Relaxed structures: Fm-3m KCl(100) on R-3m Bi2GeTe4(0001)

5 cells of KCl(100) on 6 of Bi2GeTe4(0001), with [011] along [1-210]; the film is strained by +2.0% and −1.8% in the plane and +0.2% along its normal. The learned potential PET-MAD placed the film on the substrate, for up to three pairs of terminations. DFT then relaxed up to 6 Å on each side of the interface, with the rest of the substrate held and the rest of the film rigid, and the same atoms of each slab alone.

The interface (24 Bi, 30 Cl, 12 Ge, 30 K and 48 Te atoms), relaxed in r2SCAN+rVV10:
144
Lattice="4.3326 0 0 0 22.5128 0 0 0 57.6" pbc="T T F"
Te 2.169 1.252 6.728
Te 0.003 5.005 6.728
Te 2.169 8.757 6.728
Te 0.003 12.509 6.728
Te 2.169 16.261 6.728
Te 0.003 20.013 6.728
Bi 0.006 0.001 8.471
Bi 2.172 3.754 8.471
Bi 0.006 7.506 8.471
Bi 2.172 11.258 8.471
Bi 0.006 15.01 8.471
Bi 2.172 18.762 8.471
Te 0.002 2.503 10.579
Te 2.168 6.255 10.579
Te 0.002 10.007 10.579
Te 2.168 13.759 10.579
Te 0.002 17.512 10.579
Te 2.168 21.264 10.579
Ge 2.166 1.251 12.216
Ge 0 5.003 12.216
Ge 2.166 8.755 12.216
Ge 0 12.507 12.216
Ge 2.166 16.259 12.216
Ge 0 20.011 12.216
Te 0 0 13.863
Te 2.166 3.752 13.863
Te 0 7.504 13.863
Te 2.166 11.256 13.863
Te 0 15.008 13.863
Te 2.166 18.761 13.863
Bi 0 2.501 15.956
Bi 2.166 6.254 15.956
Bi 0 10.006 15.956
Bi 2.166 13.758 15.956
Bi 0 17.51 15.956
Bi 2.166 21.262 15.956
Te 2.166 1.251 17.701
Te 0 5.003 17.701
Te 2.166 8.755 17.701
Te 0 12.507 17.701
Te 2.166 16.259 17.701
Te 0 20.011 17.701
Te 0 0 20.823
Te 2.166 3.752 20.823
Te 0 7.504 20.823
Te 2.166 11.256 20.823
Te 0 15.008 20.823
Te 2.166 18.761 20.823
Bi 0 2.501 22.568
Bi 2.166 6.254 22.568
Bi 0 10.006 22.568
Bi 2.166 13.758 22.568
Bi 0 17.51 22.568
Bi 2.166 21.262 22.568
Te 2.166 1.251 24.661
Te 0 5.003 24.661
Te 2.166 8.755 24.661
Te 0 12.507 24.661
Te 2.166 16.259 24.661
Te 0 20.011 24.661
Ge 0 0 26.308
Ge 2.166 3.752 26.308
Ge 0 7.504 26.308
Ge 2.166 11.256 26.308
Ge 0 15.008 26.308
Ge 2.166 18.761 26.308
Te 4.326 9.996 27.943
Te 2.174 13.747 27.945
Te 4.332 2.493 27.985
Te 2.167 6.251 27.966
Te 4.321 17.5 27.954
Te 2.168 21.254 27.97
Bi 2.179 8.776 30.04
Bi 2.17 16.25 30.039
Bi 2.182 1.241 30.066
Bi 4.316 5.025 30.064
Bi 4.321 12.511 30.055
Bi 4.321 20.008 30.068
Te 2.158 3.747 31.787
Te 4.328 7.528 31.797
Te 2.176 11.266 31.802
Te 4.316 14.993 31.79
Te 2.164 18.739 31.793
Te 0.008 22.485 31.816
Cl 0.521 1.894 35.225
K 2.683 8.623 35.237
Cl 0.503 10.879 35.212
Cl 0.509 19.901 35.213
K 2.668 22.151 35.237
K 2.705 4.13 35.348
Cl 0.54 6.36 35.28
K 2.699 13.142 35.252
Cl 0.56 15.404 35.32
K 2.708 17.648 35.308
Cl 2.692 8.636 38.344
Cl 2.691 22.144 38.344
K 0.525 1.874 38.364
Cl 2.692 4.129 38.396
K 0.527 6.388 38.385
K 0.527 10.883 38.355
Cl 2.694 13.131 38.351
K 0.529 15.385 38.399
Cl 2.693 17.647 38.377
K 0.525 19.898 38.358
Cl 0.526 1.882 41.486
K 2.692 4.133 41.486
Cl 0.526 6.384 41.486
K 2.692 8.636 41.486
Cl 0.526 10.887 41.486
K 2.692 13.138 41.486
Cl 0.526 15.389 41.486
K 2.692 17.641 41.486
Cl 0.526 19.892 41.486
K 2.692 22.143 41.486
K 0.526 1.882 44.613
Cl 2.692 4.133 44.613
K 0.526 6.384 44.613
Cl 2.692 8.636 44.613
K 0.526 10.887 44.613
Cl 2.692 13.138 44.613
K 0.526 15.389 44.613
Cl 2.692 17.641 44.613
K 0.526 19.892 44.613
Cl 2.692 22.143 44.613
Cl 0.521 1.881 47.74
K 2.703 4.141 47.742
Cl 0.521 6.383 47.74
K 2.703 8.643 47.742
Cl 0.521 10.886 47.74
K 2.703 13.146 47.742
Cl 0.521 15.388 47.74
K 2.703 17.649 47.742
Cl 0.521 19.891 47.74
K 2.703 22.151 47.742
K 0.526 1.881 50.847
K 0.526 6.384 50.847
K 0.526 10.886 50.847
K 0.526 15.389 50.847
K 0.526 19.892 50.847
Cl 2.692 4.13 50.863
Cl 2.692 8.633 50.863
Cl 2.692 13.136 50.863
Cl 2.692 17.638 50.863
Cl 2.692 22.141 50.863

The strained slab of Fm-3m KCl(100) alone (30 Cl and 30 K atoms), relaxed in r2SCAN+rVV10:
60
Lattice="4.3326 0 0 0 22.5128 0 0 0 28.8" pbc="T T F"
Cl 0.523 1.886 6.596
K 2.692 4.137 6.635
Cl 0.527 6.389 6.596
K 2.695 8.637 6.616
Cl 0.526 10.89 6.587
K 2.697 13.141 6.618
Cl 0.528 15.394 6.594
K 2.692 17.648 6.626
Cl 0.521 19.897 6.592
K 2.688 22.148 6.614
K 0.525 1.879 9.711
Cl 2.689 4.134 9.72
K 0.522 6.387 9.715
Cl 2.689 8.637 9.711
K 0.527 10.888 9.711
Cl 2.691 13.138 9.713
K 0.528 15.389 9.715
Cl 2.69 17.643 9.718
K 0.523 19.892 9.713
Cl 2.688 22.144 9.712
Cl 0.526 1.882 12.836
K 2.692 4.133 12.836
Cl 0.526 6.385 12.836
K 2.692 8.636 12.836
Cl 0.526 10.887 12.836
K 2.692 13.138 12.836
Cl 0.526 15.39 12.836
K 2.692 17.641 12.836
Cl 0.526 19.892 12.836
K 2.692 22.144 12.836
K 0.526 1.882 15.963
Cl 2.692 4.133 15.963
K 0.526 6.385 15.963
Cl 2.692 8.636 15.963
K 0.526 10.887 15.963
Cl 2.692 13.138 15.963
K 0.526 15.39 15.963
Cl 2.692 17.641 15.963
K 0.526 19.892 15.963
Cl 2.692 22.144 15.963
Cl 0.521 1.881 19.09
K 2.703 4.141 19.093
Cl 0.521 6.383 19.09
K 2.703 8.644 19.093
Cl 0.521 10.886 19.09
K 2.703 13.146 19.093
Cl 0.521 15.389 19.09
K 2.703 17.649 19.093
Cl 0.521 19.891 19.09
K 2.703 22.151 19.093
K 0.526 1.882 22.197
Cl 2.692 4.131 22.213
K 0.526 6.384 22.197
Cl 2.692 8.633 22.213
K 0.526 10.887 22.197
Cl 2.692 13.136 22.213
K 0.526 15.389 22.197
Cl 2.692 17.639 22.213
K 0.526 19.892 22.197
Cl 2.692 22.141 22.213
